Relaxed surfaces of NbCr2 (Fd-3m)

Miller indices refer to the conventional cell with roughly a = 7.0 Å. A slab's termination, or an adsorbate's site, needn't be the most stable one. Unless it was free, the lattice is the bulk crystal's, which may come from another functional.

A (311) slab (40 Cr and 20 Nb atoms), relaxed in RPBE:
60
Lattice="4.9412 0 0 0 16.3881 0 0 0 25.3147" pbc="T T F"
Cr 3.706 3.423 7.654
Nb 1.235 6.934 8.242
Nb 3.706 15.482 8.307
Cr 3.706 5.436 8.429
Cr 0.24 9.581 8.469
Cr 2.23 9.581 8.469
Cr 2.479 1.524 8.554
Cr 4.932 1.524 8.554
Cr 1.235 13.899 8.644
Nb 1.235 4.052 8.782
Nb 3.706 12.412 8.845
Cr 3.706 7.681 9.371
Cr 1.235 16.163 9.496
Nb 1.235 11.541 10.18
Nb 3.706 3.341 10.393
Cr 3.706 9.998 10.383
Cr 0.013 14.225 10.546
Cr 2.458 14.225 10.546
Cr 0.004 5.924 10.568
Cr 2.467 5.924 10.568
Cr 1.235 1.907 10.703
Nb 1.235 8.506 10.771
Nb 3.706 0.409 10.934
Cr 3.706 12.296 11.517
Cr 1.235 4.103 11.654
Nb 3.706 7.804 12.327
Cr 2.473 10.415 12.517
Cr 4.939 10.415 12.517
Nb 1.235 16.027 12.473
Cr 1.235 6.332 12.657
Cr 3.706 14.526 12.657
Cr 2.473 2.248 12.797
Cr 4.939 2.248 12.797
Nb 1.235 13.025 12.841
Nb 3.706 4.859 12.988
Cr 1.235 8.56 13.661
Cr 3.706 0.368 13.798
Nb 3.706 12.255 14.381
Nb 1.235 4.158 14.544
Cr 1.235 10.756 14.612
Cr 0.004 6.739 14.747
Cr 2.467 6.739 14.747
Cr 0.013 14.827 14.769
Cr 2.458 14.827 14.769
Cr 3.706 2.665 14.932
Nb 3.706 9.323 14.922
Nb 1.235 1.122 15.135
Cr 1.235 12.889 15.818
Cr 3.706 4.982 15.944
Nb 3.706 0.251 16.469
Nb 1.235 8.612 16.533
Cr 1.235 15.153 16.671
Cr 0.24 3.083 16.846
Cr 2.23 3.083 16.846
Cr 2.479 11.139 16.761
Cr 4.932 11.139 16.761
Cr 3.706 7.228 16.885
Nb 3.706 13.57 17.007
Nb 1.235 5.73 17.073
Cr 3.706 9.241 17.66

A (311) slab with H added as an adsorbate (80 Cr, 1 H and 40 Nb atoms), relaxed in RPBE with the first 66 atoms held:
121
Lattice="9.8824 0 0 0 16.3881 0 0 0 25.3147" pbc="T T F"
Cr 3.706 3.423 6.404
Cr 8.647 3.423 6.404
Nb 1.235 6.934 6.992
Nb 6.176 6.934 6.992
Nb 3.706 15.482 7.057
Nb 8.647 15.482 7.057
Cr 3.706 5.436 7.179
Cr 8.647 5.436 7.179
Cr 0.24 9.581 7.219
Cr 2.23 9.581 7.219
Cr 5.181 9.581 7.219
Cr 7.172 9.581 7.219
Cr 2.479 1.524 7.304
Cr 4.932 1.524 7.304
Cr 7.421 1.524 7.304
Cr 9.874 1.524 7.304
Cr 1.235 13.899 7.394
Cr 6.176 13.899 7.394
Nb 1.235 4.052 7.532
Nb 6.176 4.052 7.532
Nb 3.706 12.412 7.595
Nb 8.647 12.412 7.595
Cr 3.706 7.681 8.121
Cr 8.647 7.681 8.121
Cr 1.235 16.163 8.246
Cr 6.176 16.163 8.246
Nb 1.235 11.541 8.93
Nb 6.176 11.541 8.93
Nb 3.706 3.341 9.143
Nb 8.647 3.341 9.143
Cr 3.706 9.998 9.133
Cr 8.647 9.998 9.133
Cr 0.004 5.924 9.318
Cr 2.467 5.924 9.318
Cr 4.945 5.924 9.318
Cr 7.408 5.924 9.318
Cr 0.013 14.225 9.296
Cr 2.458 14.225 9.296
Cr 4.954 14.225 9.296
Cr 7.399 14.225 9.296
Cr 1.235 1.907 9.453
Cr 6.176 1.907 9.453
Nb 1.235 8.506 9.521
Nb 6.176 8.506 9.521
Nb 3.706 0.409 9.684
Nb 8.647 0.409 9.684
Cr 3.706 12.296 10.267
Cr 8.647 12.296 10.267
Cr 1.235 4.103 10.404
Cr 6.176 4.103 10.404
Nb 3.706 7.804 11.077
Nb 8.647 7.804 11.077
Nb 1.235 16.027 11.223
Nb 6.176 16.027 11.223
Cr 2.473 10.415 11.267
Cr 4.939 10.415 11.267
Cr 7.414 10.415 11.267
Cr 9.88 10.415 11.267
Cr 1.235 6.332 11.407
Cr 6.176 6.332 11.407
Cr 3.706 14.526 11.407
Cr 8.647 14.526 11.407
Cr 2.473 2.248 11.547
Cr 4.939 2.248 11.547
Cr 7.414 2.248 11.547
Cr 9.88 2.248 11.547
Nb 1.238 13.019 11.584
Nb 6.178 13.028 11.598
Nb 3.706 4.86 11.734
Nb 8.646 4.859 11.738
Cr 1.238 8.562 12.408
Cr 6.177 8.561 12.409
Cr 8.652 0.37 12.549
Cr 3.701 0.372 12.557
Nb 3.705 12.257 13.133
Nb 8.646 12.262 13.138
Nb 1.232 4.158 13.289
Nb 6.177 4.15 13.295
Cr 1.234 10.763 13.365
Cr 6.173 10.759 13.371
Cr 0.004 6.738 13.497
Cr 2.464 6.736 13.496
Cr 4.947 6.732 13.494
Cr 7.412 6.737 13.495
Cr 0.017 14.831 13.484
Cr 2.438 14.832 13.486
Cr 4.941 14.835 13.538
Cr 7.404 14.834 13.537
Cr 3.709 2.664 13.679
Cr 8.645 2.662 13.681
Nb 3.708 9.316 13.666
Nb 8.651 9.326 13.67
Nb 1.233 1.121 13.884
Nb 6.182 1.111 13.891
Cr 1.231 12.925 14.561
Cr 6.164 12.895 14.6
Cr 3.701 4.97 14.693
Cr 8.65 4.976 14.692
Nb 8.71 0.224 15.245
Nb 3.636 0.247 15.252
Nb 1.241 8.61 15.277
Nb 6.186 8.597 15.277
Cr 6.188 15.172 15.41
Cr 2.519 11.143 15.491
Cr 4.921 11.111 15.515
Cr 7.422 11.148 15.508
Cr 0.026 11.162 15.502
Cr 5.169 3.044 15.585
Cr 0.251 3.089 15.603
Cr 2.218 3.077 15.607
Cr 7.168 3.065 15.598
Cr 3.712 7.209 15.627
Cr 8.655 7.227 15.637
Cr 1.206 15.167 15.559
Nb 3.636 13.636 15.736
Nb 1.234 5.723 15.823
Nb 6.186 5.707 15.816
Nb 8.692 13.614 15.761
Cr 3.727 9.213 16.409
Cr 8.644 9.245 16.392
H 2.774 15.32 16.613

A (311) slab with H added as an adsorbate (80 Cr, 1 H and 40 Nb atoms), relaxed in RPBE with the first 66 atoms held:
121
Lattice="9.8824 0 0 0 16.3881 0 0 0 25.3147" pbc="T T F"
Cr 3.706 3.423 6.404
Cr 8.647 3.423 6.404
Nb 1.235 6.934 6.992
Nb 6.176 6.934 6.992
Nb 3.706 15.482 7.057
Nb 8.647 15.482 7.057
Cr 3.706 5.436 7.179
Cr 8.647 5.436 7.179
Cr 0.24 9.581 7.219
Cr 2.23 9.581 7.219
Cr 5.181 9.581 7.219
Cr 7.172 9.581 7.219
Cr 2.479 1.524 7.304
Cr 4.932 1.524 7.304
Cr 7.421 1.524 7.304
Cr 9.874 1.524 7.304
Cr 1.235 13.899 7.394
Cr 6.176 13.899 7.394
Nb 1.235 4.052 7.532
Nb 6.176 4.052 7.532
Nb 3.706 12.412 7.595
Nb 8.647 12.412 7.595
Cr 3.706 7.681 8.121
Cr 8.647 7.681 8.121
Cr 1.235 16.163 8.246
Cr 6.176 16.163 8.246
Nb 1.235 11.541 8.93
Nb 6.176 11.541 8.93
Nb 3.706 3.341 9.143
Nb 8.647 3.341 9.143
Cr 3.706 9.998 9.133
Cr 8.647 9.998 9.133
Cr 0.004 5.924 9.318
Cr 2.467 5.924 9.318
Cr 4.945 5.924 9.318
Cr 7.408 5.924 9.318
Cr 0.013 14.225 9.296
Cr 2.458 14.225 9.296
Cr 4.954 14.225 9.296
Cr 7.399 14.225 9.296
Cr 1.235 1.907 9.453
Cr 6.176 1.907 9.453
Nb 1.235 8.506 9.521
Nb 6.176 8.506 9.521
Nb 3.706 0.409 9.684
Nb 8.647 0.409 9.684
Cr 3.706 12.296 10.267
Cr 8.647 12.296 10.267
Cr 1.235 4.103 10.404
Cr 6.176 4.103 10.404
Nb 3.706 7.804 11.077
Nb 8.647 7.804 11.077
Nb 1.235 16.027 11.223
Nb 6.176 16.027 11.223
Cr 2.473 10.415 11.267
Cr 4.939 10.415 11.267
Cr 7.414 10.415 11.267
Cr 9.88 10.415 11.267
Cr 1.235 6.332 11.407
Cr 6.176 6.332 11.407
Cr 3.706 14.526 11.407
Cr 8.647 14.526 11.407
Cr 2.473 2.248 11.547
Cr 4.939 2.248 11.547
Cr 7.414 2.248 11.547
Cr 9.88 2.248 11.547
Nb 1.235 13.026 11.592
Nb 6.177 13.026 11.592
Nb 3.706 4.868 11.732
Nb 8.647 4.857 11.748
Cr 1.236 8.559 12.414
Cr 6.175 8.559 12.414
Cr 3.706 0.366 12.552
Cr 8.647 0.377 12.556
Nb 3.706 12.263 13.128
Nb 8.647 12.256 13.129
Nb 1.236 4.152 13.314
Nb 6.175 4.152 13.314
Cr 1.237 10.757 13.361
Cr 6.175 10.757 13.361
Cr 0.011 6.742 13.489
Cr 2.478 6.741 13.51
Cr 4.934 6.741 13.51
Cr 7.401 6.742 13.489
Cr 0.011 14.834 13.527
Cr 2.46 14.841 13.529
Cr 4.952 14.841 13.529
Cr 7.401 14.834 13.527
Cr 3.706 2.682 13.615
Cr 8.647 2.686 13.722
Nb 3.706 9.331 13.671
Nb 8.647 9.317 13.676
Nb 1.247 1.12 13.877
Nb 6.164 1.12 13.877
Cr 1.238 12.892 14.57
Cr 6.174 12.892 14.57
Cr 3.706 4.982 14.682
Cr 8.647 4.999 14.7
Nb 8.647 0.279 15.229
Nb 3.706 0.348 15.265
Nb 1.238 8.602 15.287
Nb 6.174 8.602 15.287
Cr 1.222 15.181 15.418
Cr 6.19 15.181 15.418
Cr 0.242 3.034 15.491
Cr 7.169 3.034 15.491
Cr 2.483 11.147 15.508
Cr 4.929 11.147 15.508
Cr 7.415 11.137 15.508
Cr 9.879 11.137 15.508
Cr 2.455 3.07 15.626
Cr 4.957 3.07 15.626
Cr 8.647 7.184 15.616
Cr 3.706 7.286 15.663
Nb 3.706 13.608 15.74
Nb 1.244 5.694 15.827
Nb 6.168 5.694 15.827
Nb 8.647 13.562 15.754
Cr 3.706 9.211 16.43
Cr 8.647 9.281 16.396
H 3.706 2.017 16.581

A (311) slab with H added as an adsorbate (80 Cr, 1 H and 40 Nb atoms), relaxed in RPBE with the first 66 atoms held:
121
Lattice="9.8824 0 0 0 16.3881 0 0 0 25.3147" pbc="T T F"
Cr 3.706 3.423 6.404
Cr 8.647 3.423 6.404
Nb 1.235 6.934 6.992
Nb 6.176 6.934 6.992
Nb 3.706 15.482 7.057
Nb 8.647 15.482 7.057
Cr 3.706 5.436 7.179
Cr 8.647 5.436 7.179
Cr 0.24 9.581 7.219
Cr 2.23 9.581 7.219
Cr 5.181 9.581 7.219
Cr 7.172 9.581 7.219
Cr 2.479 1.524 7.304
Cr 4.932 1.524 7.304
Cr 7.421 1.524 7.304
Cr 9.874 1.524 7.304
Cr 1.235 13.899 7.394
Cr 6.176 13.899 7.394
Nb 1.235 4.052 7.532
Nb 6.176 4.052 7.532
Nb 3.706 12.412 7.595
Nb 8.647 12.412 7.595
Cr 3.706 7.681 8.121
Cr 8.647 7.681 8.121
Cr 1.235 16.163 8.246
Cr 6.176 16.163 8.246
Nb 1.235 11.541 8.93
Nb 6.176 11.541 8.93
Nb 3.706 3.341 9.143
Nb 8.647 3.341 9.143
Cr 3.706 9.998 9.133
Cr 8.647 9.998 9.133
Cr 0.004 5.924 9.318
Cr 2.467 5.924 9.318
Cr 4.945 5.924 9.318
Cr 7.408 5.924 9.318
Cr 0.013 14.225 9.296
Cr 2.458 14.225 9.296
Cr 4.954 14.225 9.296
Cr 7.399 14.225 9.296
Cr 1.235 1.907 9.453
Cr 6.176 1.907 9.453
Nb 1.235 8.506 9.521
Nb 6.176 8.506 9.521
Nb 3.706 0.409 9.684
Nb 8.647 0.409 9.684
Cr 3.706 12.296 10.267
Cr 8.647 12.296 10.267
Cr 1.235 4.103 10.404
Cr 6.176 4.103 10.404
Nb 3.706 7.804 11.077
Nb 8.647 7.804 11.077
Nb 1.235 16.027 11.223
Nb 6.176 16.027 11.223
Cr 2.473 10.415 11.267
Cr 4.939 10.415 11.267
Cr 7.414 10.415 11.267
Cr 9.88 10.415 11.267
Cr 1.235 6.332 11.407
Cr 6.176 6.332 11.407
Cr 3.706 14.526 11.407
Cr 8.647 14.526 11.407
Cr 2.473 2.248 11.547
Cr 4.939 2.248 11.547
Cr 7.414 2.248 11.547
Cr 9.88 2.248 11.547
Nb 1.237 13.024 11.594
Nb 6.175 13.024 11.594
Nb 3.706 4.859 11.737
Nb 8.647 4.857 11.738
Cr 1.24 8.563 12.409
Cr 6.172 8.564 12.409
Cr 3.706 0.373 12.55
Cr 8.647 0.369 12.547
Nb 3.706 12.255 13.14
Nb 8.647 12.255 13.131
Nb 1.236 4.157 13.29
Nb 6.176 4.157 13.29
Cr 1.237 10.759 13.365
Cr 6.175 10.759 13.365
Cr 0.011 6.742 13.486
Cr 2.473 6.738 13.505
Cr 4.938 6.738 13.505
Cr 7.401 6.742 13.486
Cr 0.012 14.827 13.517
Cr 2.453 14.841 13.514
Cr 4.959 14.841 13.514
Cr 7.4 14.827 13.517
Cr 3.706 2.672 13.684
Cr 8.647 2.67 13.688
Nb 3.706 9.332 13.685
Nb 8.647 9.321 13.666
Nb 1.233 1.128 13.885
Nb 6.179 1.128 13.885
Cr 1.234 12.895 14.572
Cr 6.178 12.895 14.572
Cr 3.706 4.971 14.682
Cr 8.647 4.978 14.691
Nb 8.647 0.247 15.215
Nb 3.706 0.286 15.226
Nb 1.231 8.612 15.279
Nb 6.18 8.612 15.279
Cr 1.252 15.169 15.417
Cr 6.16 15.169 15.417
Cr 2.442 11.135 15.548
Cr 4.969 11.136 15.549
Cr 7.419 11.127 15.516
Cr 9.875 11.128 15.516
Cr 0.258 3.082 15.606
Cr 2.224 3.085 15.612
Cr 5.188 3.085 15.612
Cr 7.154 3.082 15.606
Cr 8.647 7.182 15.607
Cr 3.706 7.259 15.663
Nb 3.706 13.62 15.721
Nb 1.227 5.723 15.819
Nb 6.184 5.723 15.819
Nb 8.648 13.572 15.753
Cr 3.706 9.139 16.418
Cr 8.647 9.269 16.397
H 3.702 11.823 16.716

A (311) slab (80 Cr and 40 Nb atoms), relaxed in RPBE with the first 66 atoms held:
120
Lattice="9.8824 0 0 0 16.3881 0 0 0 25.3147" pbc="T T F"
Cr 3.706 3.423 6.404
Cr 8.647 3.423 6.404
Nb 1.235 6.934 6.992
Nb 6.176 6.934 6.992
Nb 3.706 15.482 7.057
Nb 8.647 15.482 7.057
Cr 3.706 5.436 7.179
Cr 8.647 5.436 7.179
Cr 0.24 9.581 7.219
Cr 2.23 9.581 7.219
Cr 5.181 9.581 7.219
Cr 7.172 9.581 7.219
Cr 2.479 1.524 7.304
Cr 4.932 1.524 7.304
Cr 7.421 1.524 7.304
Cr 9.874 1.524 7.304
Cr 1.235 13.899 7.394
Cr 6.176 13.899 7.394
Nb 1.235 4.052 7.532
Nb 6.176 4.052 7.532
Nb 3.706 12.412 7.595
Nb 8.647 12.412 7.595
Cr 3.706 7.681 8.121
Cr 8.647 7.681 8.121
Cr 1.235 16.163 8.246
Cr 6.176 16.163 8.246
Nb 1.235 11.541 8.93
Nb 6.176 11.541 8.93
Nb 3.706 3.341 9.143
Nb 8.647 3.341 9.143
Cr 3.706 9.998 9.133
Cr 8.647 9.998 9.133
Cr 0.004 5.924 9.318
Cr 2.467 5.924 9.318
Cr 4.945 5.924 9.318
Cr 7.408 5.924 9.318
Cr 0.013 14.225 9.296
Cr 2.458 14.225 9.296
Cr 4.954 14.225 9.296
Cr 7.399 14.225 9.296
Cr 1.235 1.907 9.453
Cr 6.176 1.907 9.453
Nb 1.235 8.506 9.521
Nb 6.176 8.506 9.521
Nb 3.706 0.409 9.684
Nb 8.647 0.409 9.684
Cr 3.706 12.296 10.267
Cr 8.647 12.296 10.267
Cr 1.235 4.103 10.404
Cr 6.176 4.103 10.404
Nb 3.706 7.804 11.077
Nb 8.647 7.804 11.077
Nb 1.235 16.027 11.223
Nb 6.176 16.027 11.223
Cr 2.473 10.415 11.267
Cr 4.939 10.415 11.267
Cr 7.414 10.415 11.267
Cr 9.88 10.415 11.267
Cr 1.235 6.332 11.407
Cr 6.176 6.332 11.407
Cr 3.706 14.526 11.407
Cr 8.647 14.526 11.407
Cr 2.473 2.248 11.547
Cr 4.939 2.248 11.547
Cr 7.414 2.248 11.547
Cr 9.88 2.248 11.547
Nb 1.235 13.027 11.592
Nb 6.177 13.027 11.592
Nb 3.706 4.865 11.732
Nb 8.647 4.858 11.744
Cr 1.237 8.559 12.415
Cr 6.175 8.559 12.415
Cr 3.706 0.365 12.541
Cr 8.647 0.373 12.554
Nb 3.706 12.261 13.128
Nb 8.647 12.256 13.129
Nb 1.24 4.155 13.319
Nb 6.172 4.155 13.319
Cr 1.237 10.758 13.361
Cr 6.175 10.758 13.361
Cr 0.01 6.748 13.485
Cr 2.478 6.744 13.512
Cr 4.934 6.744 13.512
Cr 7.401 6.748 13.485
Cr 0.011 14.831 13.524
Cr 2.459 14.838 13.53
Cr 4.953 14.838 13.53
Cr 7.401 14.831 13.524
Cr 3.706 2.674 13.649
Cr 8.647 2.688 13.711
Nb 3.706 9.331 13.672
Nb 8.647 9.323 13.675
Nb 1.242 1.115 13.88
Nb 6.17 1.115 13.88
Cr 1.239 12.893 14.57
Cr 6.173 12.893 14.57
Cr 3.706 5.003 14.681
Cr 8.647 5.013 14.688
Nb 3.706 0.323 15.236
Nb 8.647 0.28 15.226
Nb 1.237 8.607 15.293
Nb 6.175 8.607 15.293
Cr 1.227 15.179 15.42
Cr 6.185 15.179 15.42
Cr 0.214 3.048 15.486
Cr 7.198 3.048 15.486
Cr 2.481 11.146 15.509
Cr 4.931 11.146 15.509
Cr 7.416 11.141 15.51
Cr 9.878 11.141 15.51
Cr 2.427 3.068 15.587
Cr 4.984 3.068 15.587
Cr 8.647 7.207 15.617
Cr 3.706 7.293 15.668
Nb 3.706 13.596 15.744
Nb 1.227 5.726 15.827
Nb 6.185 5.726 15.827
Nb 8.647 13.566 15.754
Cr 3.706 9.219 16.432
Cr 8.647 9.291 16.402

A (311) slab with N added as an adsorbate (80 Cr, 1 N and 40 Nb atoms), relaxed in RPBE with the first 66 atoms held:
121
Lattice="9.8824 0 0 0 16.3881 0 0 0 25.3147" pbc="T T F"
Cr 3.706 3.423 6.404
Cr 8.647 3.423 6.404
Nb 1.235 6.934 6.992
Nb 6.176 6.934 6.992
Nb 3.706 15.482 7.057
Nb 8.647 15.482 7.057
Cr 3.706 5.436 7.179
Cr 8.647 5.436 7.179
Cr 0.24 9.581 7.219
Cr 2.23 9.581 7.219
Cr 5.181 9.581 7.219
Cr 7.172 9.581 7.219
Cr 2.479 1.524 7.304
Cr 4.932 1.524 7.304
Cr 7.421 1.524 7.304
Cr 9.874 1.524 7.304
Cr 1.235 13.899 7.394
Cr 6.176 13.899 7.394
Nb 1.235 4.052 7.532
Nb 6.176 4.052 7.532
Nb 3.706 12.412 7.595
Nb 8.647 12.412 7.595
Cr 3.706 7.681 8.121
Cr 8.647 7.681 8.121
Cr 1.235 16.163 8.246
Cr 6.176 16.163 8.246
Nb 1.235 11.541 8.93
Nb 6.176 11.541 8.93
Nb 3.706 3.341 9.143
Nb 8.647 3.341 9.143
Cr 3.706 9.998 9.133
Cr 8.647 9.998 9.133
Cr 0.004 5.924 9.318
Cr 2.467 5.924 9.318
Cr 4.945 5.924 9.318
Cr 7.408 5.924 9.318
Cr 0.013 14.225 9.296
Cr 2.458 14.225 9.296
Cr 4.954 14.225 9.296
Cr 7.399 14.225 9.296
Cr 1.235 1.907 9.453
Cr 6.176 1.907 9.453
Nb 1.235 8.506 9.521
Nb 6.176 8.506 9.521
Nb 3.706 0.409 9.684
Nb 8.647 0.409 9.684
Cr 3.706 12.296 10.267
Cr 8.647 12.296 10.267
Cr 1.235 4.103 10.404
Cr 6.176 4.103 10.404
Nb 3.706 7.804 11.077
Nb 8.647 7.804 11.077
Nb 1.235 16.027 11.223
Nb 6.176 16.027 11.223
Cr 2.473 10.415 11.267
Cr 4.939 10.415 11.267
Cr 7.414 10.415 11.267
Cr 9.88 10.415 11.267
Cr 1.235 6.332 11.407
Cr 6.176 6.332 11.407
Cr 3.706 14.526 11.407
Cr 8.647 14.526 11.407
Cr 2.473 2.248 11.547
Cr 4.939 2.248 11.547
Cr 7.414 2.248 11.547
Cr 9.88 2.248 11.547
Nb 1.241 13.019 11.588
Nb 6.173 13.035 11.6
Nb 3.712 4.858 11.741
Nb 8.642 4.857 11.742
Cr 1.238 8.566 12.409
Cr 6.179 8.566 12.409
Cr 8.661 0.362 12.537
Cr 3.689 0.376 12.559
Nb 8.649 12.266 13.129
Nb 3.715 12.279 13.159
Nb 1.237 4.149 13.308
Nb 6.177 4.14 13.363
Cr 1.239 10.768 13.362
Cr 6.183 10.764 13.37
Cr 0.011 6.737 13.502
Cr 2.462 6.74 13.505
Cr 4.934 6.749 13.483
Cr 7.418 6.752 13.483
Cr 0.029 14.846 13.499
Cr 7.414 14.843 13.549
Cr 2.433 14.855 13.491
Cr 4.924 14.864 13.562
Cr 3.714 2.654 13.673
Cr 8.645 2.659 13.664
Nb 3.71 9.335 13.665
Nb 8.646 9.326 13.66
Nb 1.242 1.095 13.885
Nb 6.179 1.109 13.885
Cr 6.163 12.908 14.602
Cr 1.265 12.954 14.558
Cr 3.693 4.978 14.708
Cr 8.667 4.983 14.705
Nb 8.689 0.296 15.243
Nb 1.229 8.635 15.279
Nb 6.172 8.601 15.281
Nb 3.647 0.297 15.382
Cr 6.181 15.216 15.377
Cr 4.871 3.075 15.457
Cr 7.511 3.116 15.472
Cr 7.479 11.117 15.516
Cr 0.002 11.16 15.485
Cr 2.495 11.167 15.493
Cr 4.959 11.157 15.509
Cr 3.689 7.265 15.631
Cr 8.663 7.252 15.631
Cr 1.189 15.227 15.638
Cr 0.283 3.09 15.663
Cr 2.186 3.077 15.67
Nb 8.725 13.643 15.735
Nb 1.243 5.727 15.839
Nb 6.181 5.798 15.798
Nb 3.623 13.696 15.823
Cr 3.709 9.239 16.402
Cr 8.586 9.247 16.412
N 2.744 15.359 16.601

A (311) slab with N added as an adsorbate (80 Cr, 1 N and 40 Nb atoms), relaxed in RPBE with the first 66 atoms held:
121
Lattice="9.8824 0 0 0 16.3881 0 0 0 25.3147" pbc="T T F"
Cr 3.706 3.423 6.404
Cr 8.647 3.423 6.404
Nb 1.235 6.934 6.992
Nb 6.176 6.934 6.992
Nb 3.706 15.482 7.057
Nb 8.647 15.482 7.057
Cr 3.706 5.436 7.179
Cr 8.647 5.436 7.179
Cr 0.24 9.581 7.219
Cr 2.23 9.581 7.219
Cr 5.181 9.581 7.219
Cr 7.172 9.581 7.219
Cr 2.479 1.524 7.304
Cr 4.932 1.524 7.304
Cr 7.421 1.524 7.304
Cr 9.874 1.524 7.304
Cr 1.235 13.899 7.394
Cr 6.176 13.899 7.394
Nb 1.235 4.052 7.532
Nb 6.176 4.052 7.532
Nb 3.706 12.412 7.595
Nb 8.647 12.412 7.595
Cr 3.706 7.681 8.121
Cr 8.647 7.681 8.121
Cr 1.235 16.163 8.246
Cr 6.176 16.163 8.246
Nb 1.235 11.541 8.93
Nb 6.176 11.541 8.93
Nb 3.706 3.341 9.143
Nb 8.647 3.341 9.143
Cr 3.706 9.998 9.133
Cr 8.647 9.998 9.133
Cr 0.004 5.924 9.318
Cr 2.467 5.924 9.318
Cr 4.945 5.924 9.318
Cr 7.408 5.924 9.318
Cr 0.013 14.225 9.296
Cr 2.458 14.225 9.296
Cr 4.954 14.225 9.296
Cr 7.399 14.225 9.296
Cr 1.235 1.907 9.453
Cr 6.176 1.907 9.453
Nb 1.235 8.506 9.521
Nb 6.176 8.506 9.521
Nb 3.706 0.409 9.684
Nb 8.647 0.409 9.684
Cr 3.706 12.296 10.267
Cr 8.647 12.296 10.267
Cr 1.235 4.103 10.404
Cr 6.176 4.103 10.404
Nb 3.706 7.804 11.077
Nb 8.647 7.804 11.077
Nb 1.235 16.027 11.223
Nb 6.176 16.027 11.223
Cr 2.473 10.415 11.267
Cr 4.939 10.415 11.267
Cr 7.414 10.415 11.267
Cr 9.88 10.415 11.267
Cr 1.235 6.332 11.407
Cr 6.176 6.332 11.407
Cr 3.706 14.526 11.407
Cr 8.647 14.526 11.407
Cr 2.473 2.248 11.547
Cr 4.939 2.248 11.547
Cr 7.414 2.248 11.547
Cr 9.88 2.248 11.547
Nb 1.239 13.028 11.592
Nb 6.173 13.028 11.592
Nb 3.706 4.865 11.738
Nb 8.647 4.859 11.742
Cr 1.234 8.559 12.414
Cr 6.178 8.559 12.414
Cr 8.647 0.362 12.547
Cr 3.706 0.375 12.561
Nb 3.706 12.26 13.127
Nb 8.647 12.263 13.127
Nb 1.234 4.143 13.326
Nb 6.177 4.143 13.326
Cr 1.235 10.757 13.359
Cr 6.176 10.757 13.359
Cr 2.463 6.734 13.492
Cr 4.949 6.734 13.492
Cr 7.414 6.744 13.501
Cr 9.88 6.744 13.501
Cr 0.016 14.837 13.533
Cr 2.467 14.849 13.547
Cr 4.945 14.849 13.547
Cr 7.396 14.837 13.533
Cr 3.706 2.683 13.597
Cr 8.647 2.667 13.654
Nb 3.706 9.324 13.669
Nb 8.647 9.333 13.669
Nb 1.256 1.128 13.888
Nb 6.156 1.128 13.888
Cr 1.236 12.89 14.568
Cr 6.176 12.89 14.568
Cr 3.706 4.938 14.673
Cr 8.647 5 14.687
Nb 8.647 0.312 15.212
Nb 1.231 8.601 15.29
Nb 6.181 8.601 15.29
Nb 3.706 0.37 15.398
Cr 1.23 15.17 15.414
Cr 6.182 15.17 15.414
Cr 2.477 11.13 15.509
Cr 4.935 11.13 15.509
Cr 7.415 11.136 15.508
Cr 9.879 11.136 15.508
Cr 2.374 2.985 15.64
Cr 5.038 2.985 15.64
Cr 0.058 3.056 15.573
Cr 7.353 3.056 15.573
Cr 3.706 7.215 15.601
Cr 8.647 7.277 15.651
Nb 3.706 13.572 15.748
Nb 8.647 13.575 15.741
Nb 1.241 5.674 15.807
Nb 6.171 5.674 15.807
Cr 3.706 9.227 16.397
Cr 8.647 9.211 16.427
N 3.706 2.018 16.528
